Relaxed structures from a DFT study of these cases:
- a single Rh adatom on Mo(110)
- a 2-atom Rh cluster on Mo(110)
- a 3-atom Rh cluster on Mo(110)
- a 4-atom Rh cluster on Mo(110)
- a 5-atom Rh cluster on Mo(110)
- a 6-atom Rh cluster on Mo(110)

They can include metastable forms and reference structures, such as a clean host or a free molecule. Learned potentials proposed many of the starting structures, and made any amorphous part.

A slab (Mo96Rh6), relaxed in RPBE with the first 48 atoms held:
102
Lattice="10.9981 -7.7769 0 7.3321 10.3691 0 0 0 25.4533" pbc="T T F"
Mo 7.332 -5.185 2.02
Mo 10.081 -5.185 2.02
Mo 3.667 -2.592 2.02
Mo 6.416 -2.592 2.02
Mo 9.165 -2.592 2.02
Mo 11.915 -2.592 2.02
Mo 0 0 2.02
Mo 2.749 0 2.02
Mo 5.499 0 2.02
Mo 8.248 0 2.02
Mo 10.998 0 2.02
Mo 13.748 0 2.02
Mo 1.833 2.592 2.02
Mo 4.583 2.592 2.02
Mo 7.332 2.592 2.02
Mo 10.081 2.592 2.02
Mo 12.832 2.592 2.02
Mo 15.581 2.592 2.02
Mo 3.667 5.185 2.02
Mo 6.416 5.185 2.02
Mo 9.165 5.185 2.02
Mo 11.915 5.185 2.02
Mo 5.499 7.777 2.02
Mo 8.248 7.777 2.02
Mo 9.165 -6.481 4.265
Mo 5.499 -3.889 4.265
Mo 8.248 -3.889 4.265
Mo 10.998 -3.889 4.265
Mo 1.833 -1.296 4.265
Mo 4.583 -1.296 4.265
Mo 7.332 -1.296 4.265
Mo 10.081 -1.296 4.265
Mo 12.832 -1.296 4.265
Mo 0.916 1.296 4.265
Mo 3.667 1.296 4.265
Mo 6.416 1.296 4.265
Mo 9.165 1.296 4.265
Mo 11.915 1.296 4.265
Mo 14.664 1.296 4.265
Mo 2.749 3.889 4.265
Mo 5.499 3.889 4.265
Mo 8.248 3.889 4.265
Mo 10.998 3.889 4.265
Mo 13.748 3.889 4.265
Mo 4.583 6.48 4.265
Mo 7.332 6.48 4.265
Mo 10.081 6.48 4.265
Mo 6.416 9.073 4.265
Mo 7.365 -5.176 6.506
Mo 10.117 -5.171 6.504
Mo 6.383 -2.601 6.505
Mo 9.145 -2.588 6.53
Mo 11.903 -2.595 6.521
Mo 8.232 0.001 6.535
Mo 10.962 -0.019 6.486
Mo 13.71 -0.02 6.487
Mo 16.458 -0.008 6.489
Mo 1.873 2.597 6.501
Mo 4.621 2.6 6.489
Mo 7.369 2.612 6.487
Mo 10.118 2.611 6.486
Mo 12.848 2.591 6.535
Mo 3.665 5.181 6.515
Mo 6.416 5.189 6.515
Mo 9.176 5.187 6.521
Mo 11.935 5.18 6.53
Mo 8.209 7.772 6.501
Mo 10.962 7.763 6.504
Mo 10.998 -7.774 6.557
Mo 2.75 -0.003 6.557
Mo 5.491 0 6.551
Mo 15.589 2.592 6.551
Mo 12.785 -1.314 8.641
Mo 15.539 -1.293 8.646
Mo 2.795 3.87 8.647
Mo 5.541 3.885 8.646
Mo 8.294 3.907 8.641
Mo 7.287 6.499 8.647
Mo 8.252 -3.882 8.66
Mo 11.012 -3.881 8.653
Mo 10.014 -1.289 8.72
Mo 11.85 1.221 8.707
Mo 14.558 1.203 8.743
Mo 6.521 1.389 8.743
Mo 9.229 1.371 8.706
Mo 11.066 3.881 8.72
Mo 10.068 6.473 8.653
Mo 12.828 6.475 8.66
Mo 9.289 -6.408 8.762
Mo 4.459 -1.369 8.762
Mo 7.231 -1.345 8.762
Mo 17.268 1.236 8.768
Mo 1.065 1.36 8.765
Mo 3.812 1.356 8.769
Mo 13.849 3.937 8.762
Mo 9.017 9.009 8.765
Rh 10.968 -7.75 10.571
Rh 2.78 -0.027 10.571
Rh 5.584 -0.04 10.568
Rh 8.407 0.022 10.568
Rh 12.672 2.572 10.568
Rh 15.496 2.632 10.568

A slab (Mo96Rh6), relaxed in PBEsol with the first 48 atoms held:
102
Lattice="10.8412 -7.6659 0 7.2275 10.2212 0 0 0 25.0901" pbc="T T F"
Mo 7.227 -5.111 1.991
Mo 9.938 -5.111 1.991
Mo 3.614 -2.555 1.991
Mo 6.324 -2.555 1.991
Mo 9.034 -2.555 1.991
Mo 11.745 -2.555 1.991
Mo 0 0 1.991
Mo 2.71 0 1.991
Mo 5.42 0 1.991
Mo 8.13 0 1.991
Mo 10.841 0 1.991
Mo 13.552 0 1.991
Mo 1.807 2.555 1.991
Mo 4.517 2.555 1.991
Mo 7.227 2.555 1.991
Mo 9.937 2.555 1.991
Mo 12.649 2.555 1.991
Mo 15.359 2.555 1.991
Mo 3.614 5.111 1.991
Mo 6.324 5.111 1.991
Mo 9.035 5.111 1.991
Mo 11.745 5.111 1.991
Mo 5.42 7.666 1.991
Mo 8.13 7.666 1.991
Mo 9.034 -6.388 4.205
Mo 5.42 -3.833 4.205
Mo 8.13 -3.833 4.205
Mo 10.841 -3.833 4.205
Mo 1.807 -1.277 4.205
Mo 4.517 -1.277 4.205
Mo 7.227 -1.278 4.205
Mo 9.938 -1.278 4.205
Mo 12.649 -1.277 4.205
Mo 0.903 1.277 4.205
Mo 3.614 1.277 4.205
Mo 6.324 1.277 4.205
Mo 9.034 1.277 4.205
Mo 11.745 1.277 4.205
Mo 14.455 1.277 4.205
Mo 2.71 3.833 4.205
Mo 5.42 3.833 4.205
Mo 8.13 3.833 4.205
Mo 10.841 3.833 4.205
Mo 13.552 3.833 4.205
Mo 4.517 6.388 4.205
Mo 7.227 6.388 4.205
Mo 9.938 6.388 4.205
Mo 6.324 8.944 4.205
Mo 7.26 -5.1 6.407
Mo 9.974 -5.094 6.406
Mo 6.291 -2.566 6.407
Mo 11.733 -2.556 6.425
Mo 9.015 -2.549 6.433
Mo 8.115 0.002 6.438
Mo 10.807 -0.016 6.394
Mo 13.517 -0.018 6.392
Mo 16.225 -0.007 6.394
Mo 1.845 2.561 6.404
Mo 4.554 2.563 6.394
Mo 7.263 2.574 6.392
Mo 9.972 2.572 6.394
Mo 12.664 2.553 6.438
Mo 3.613 5.107 6.42
Mo 6.324 5.114 6.42
Mo 9.046 5.111 6.425
Mo 11.764 5.104 6.433
Mo 10.805 7.65 6.406
Mo 8.092 7.66 6.404
Mo 0.001 0.003 6.457
Mo 2.709 -0.003 6.457
Mo 5.411 -0.001 6.45
Mo 15.368 2.557 6.45
Mo 8.138 -3.822 8.541
Mo 10.857 -3.815 8.536
Mo 12.606 -1.299 8.523
Mo 15.322 -1.279 8.528
Mo 2.752 3.82 8.53
Mo 5.457 3.835 8.528
Mo 8.173 3.854 8.523
Mo 7.185 6.401 8.53
Mo 9.923 6.371 8.536
Mo 12.641 6.377 8.541
Mo 9.183 -6.304 8.626
Mo 4.368 -1.362 8.626
Mo 7.105 -1.338 8.626
Mo 9.858 -1.256 8.602
Mo 11.672 1.194 8.585
Mo 14.33 1.186 8.613
Mo 17.002 1.217 8.638
Mo 1.07 1.349 8.634
Mo 3.777 1.338 8.638
Mo 6.449 1.369 8.614
Mo 9.107 1.361 8.584
Mo 10.921 3.811 8.602
Mo 13.674 3.893 8.626
Mo 8.867 8.873 8.634
Rh 10.824 -7.642 10.394
Rh 2.728 -0.024 10.394
Rh 5.463 -0.037 10.386
Rh 8.206 0.029 10.387
Rh 12.573 2.527 10.387
Rh 15.315 2.592 10.386

A slab (Mo96Rh6), relaxed in RPBE with the first 48 atoms held:
102
Lattice="10.9981 -7.7769 0 7.3321 10.3691 0 0 0 25.4533" pbc="T T F"
Mo 7.332 -5.185 2.02
Mo 10.081 -5.185 2.02
Mo 3.667 -2.592 2.02
Mo 6.416 -2.592 2.02
Mo 9.165 -2.592 2.02
Mo 11.915 -2.592 2.02
Mo 0 0 2.02
Mo 2.749 0 2.02
Mo 5.499 0 2.02
Mo 8.248 0 2.02
Mo 10.998 0 2.02
Mo 13.748 0 2.02
Mo 1.833 2.592 2.02
Mo 4.583 2.592 2.02
Mo 7.332 2.592 2.02
Mo 10.081 2.592 2.02
Mo 12.832 2.592 2.02
Mo 15.581 2.592 2.02
Mo 3.667 5.185 2.02
Mo 6.416 5.185 2.02
Mo 9.165 5.185 2.02
Mo 11.915 5.185 2.02
Mo 5.499 7.777 2.02
Mo 8.248 7.777 2.02
Mo 9.165 -6.481 4.265
Mo 5.499 -3.889 4.265
Mo 8.248 -3.889 4.265
Mo 10.998 -3.889 4.265
Mo 1.833 -1.296 4.265
Mo 4.583 -1.296 4.265
Mo 7.332 -1.296 4.265
Mo 10.081 -1.296 4.265
Mo 12.832 -1.296 4.265
Mo 0.916 1.296 4.265
Mo 3.667 1.296 4.265
Mo 6.416 1.296 4.265
Mo 9.165 1.296 4.265
Mo 11.915 1.296 4.265
Mo 14.664 1.296 4.265
Mo 2.749 3.889 4.265
Mo 5.499 3.889 4.265
Mo 8.248 3.889 4.265
Mo 10.998 3.889 4.265
Mo 13.748 3.889 4.265
Mo 4.583 6.48 4.265
Mo 7.332 6.48 4.265
Mo 10.081 6.48 4.265
Mo 6.416 9.073 4.265
Mo 7.345 -5.171 6.491
Mo 10.088 -5.209 6.493
Mo 3.665 -2.589 6.512
Mo 6.412 -2.581 6.513
Mo 9.167 -2.618 6.5
Mo 11.911 -2.617 6.504
Mo 14.668 -2.584 6.524
Mo 2.749 0 6.511
Mo 5.5 0.004 6.519
Mo 8.241 -0.019 6.495
Mo 10.978 -0.014 6.517
Mo 13.747 0.027 6.517
Mo 16.482 0.01 6.535
Mo 1.834 2.588 6.522
Mo 4.585 2.605 6.52
Mo 7.345 2.589 6.533
Mo 10.085 2.591 6.543
Mo 12.844 2.607 6.526
Mo 15.584 2.606 6.503
Mo 6.415 5.185 6.541
Mo 9.177 5.175 6.525
Mo 11.928 5.204 6.494
Mo 8.245 7.766 6.522
Mo 7.33 10.358 6.515
Mo 8.267 -3.897 8.622
Mo 9.192 -6.493 8.652
Mo 10.993 -3.967 8.738
Mo 5.486 -3.854 8.653
Mo 10.026 -1.398 8.692
Mo 4.569 -1.288 8.666
Mo 7.331 -1.287 8.664
Mo 12.872 -1.342 8.699
Mo 15.54 -1.24 8.736
Mo 0.926 1.28 8.67
Mo 3.664 1.31 8.652
Mo 6.417 1.304 8.671
Mo 17.394 1.296 8.665
Mo 2.746 3.867 8.713
Mo 5.489 3.907 8.662
Mo 11.046 3.968 8.74
Mo 13.825 3.987 8.67
Mo 7.332 6.461 8.66
Mo 10.085 6.479 8.671
Mo 9.179 9.061 8.652
Mo 9.085 1.242 8.777
Mo 11.844 1.238 8.835
Mo 14.668 1.332 8.794
Mo 8.304 3.87 8.756
Rh 11.689 -2.419 10.575
Rh 10.16 2.658 10.642
Rh 12.934 2.741 10.58
Rh 10.432 0.045 10.712
Rh 13.376 0.1 10.689
Rh 11.797 1.351 12.418

A slab (Mo96Rh6), relaxed in PBEsol with the first 48 atoms held:
102
Lattice="10.8412 -7.6659 0 7.2275 10.2212 0 0 0 25.0901" pbc="T T F"
Mo 7.227 -5.111 1.991
Mo 9.938 -5.111 1.991
Mo 3.614 -2.555 1.991
Mo 6.324 -2.555 1.991
Mo 9.034 -2.555 1.991
Mo 11.745 -2.555 1.991
Mo 0 0 1.991
Mo 2.71 0 1.991
Mo 5.42 0 1.991
Mo 8.13 0 1.991
Mo 10.841 0 1.991
Mo 13.552 0 1.991
Mo 1.807 2.555 1.991
Mo 4.517 2.555 1.991
Mo 7.227 2.555 1.991
Mo 9.937 2.555 1.991
Mo 12.649 2.555 1.991
Mo 15.359 2.555 1.991
Mo 3.614 5.111 1.991
Mo 6.324 5.111 1.991
Mo 9.035 5.111 1.991
Mo 11.745 5.111 1.991
Mo 5.42 7.666 1.991
Mo 8.13 7.666 1.991
Mo 9.034 -6.388 4.205
Mo 5.42 -3.833 4.205
Mo 8.13 -3.833 4.205
Mo 10.841 -3.833 4.205
Mo 1.807 -1.277 4.205
Mo 4.517 -1.277 4.205
Mo 7.227 -1.278 4.205
Mo 9.938 -1.278 4.205
Mo 12.649 -1.277 4.205
Mo 0.903 1.277 4.205
Mo 3.614 1.277 4.205
Mo 6.324 1.277 4.205
Mo 9.034 1.277 4.205
Mo 11.745 1.277 4.205
Mo 14.455 1.277 4.205
Mo 2.71 3.833 4.205
Mo 5.42 3.833 4.205
Mo 8.13 3.833 4.205
Mo 10.841 3.833 4.205
Mo 13.552 3.833 4.205
Mo 4.517 6.388 4.205
Mo 7.227 6.388 4.205
Mo 9.938 6.388 4.205
Mo 6.324 8.944 4.205
Mo 7.239 -5.099 6.4
Mo 9.946 -5.133 6.404
Mo 3.612 -2.553 6.415
Mo 9.034 -2.581 6.403
Mo 11.742 -2.582 6.405
Mo 6.321 -2.545 6.417
Mo 2.71 0 6.413
Mo 5.422 0.004 6.422
Mo 8.12 -0.017 6.398
Mo 10.82 -0.013 6.413
Mo 13.553 0.025 6.418
Mo 16.248 0.008 6.439
Mo 1.809 2.55 6.425
Mo 4.521 2.566 6.421
Mo 7.237 2.557 6.434
Mo 9.939 2.558 6.446
Mo 12.658 2.568 6.434
Mo 15.361 2.568 6.41
Mo 3.623 5.115 6.425
Mo 6.325 5.112 6.442
Mo 9.045 5.103 6.43
Mo 11.757 5.13 6.399
Mo 8.127 7.657 6.425
Mo 7.224 10.211 6.419
Mo 9.063 -6.4 8.537
Mo 5.411 -3.792 8.534
Mo 8.153 -3.836 8.506
Mo 4.508 -1.269 8.544
Mo 7.226 -1.265 8.549
Mo 12.694 -1.333 8.547
Mo 3.615 1.29 8.529
Mo 17.148 1.276 8.544
Mo 5.413 3.854 8.539
Mo 13.634 3.936 8.548
Mo 7.226 6.372 8.54
Mo 9.047 8.932 8.529
Mo 10.847 -3.909 8.618
Mo 9.889 -1.379 8.559
Mo 15.325 -1.223 8.616
Mo 8.934 1.226 8.636
Mo 0.913 1.259 8.55
Mo 6.318 1.288 8.553
Mo 2.708 3.806 8.589
Mo 8.192 3.82 8.636
Mo 10.904 3.923 8.609
Mo 9.941 6.395 8.55
Mo 11.646 1.208 8.7
Mo 14.448 1.316 8.666
Rh 11.509 -2.31 10.411
Rh 12.745 2.67 10.411
Rh 13.146 0.079 10.514
Rh 10.042 2.595 10.461
Rh 10.219 0.034 10.553
Rh 11.608 1.295 12.19
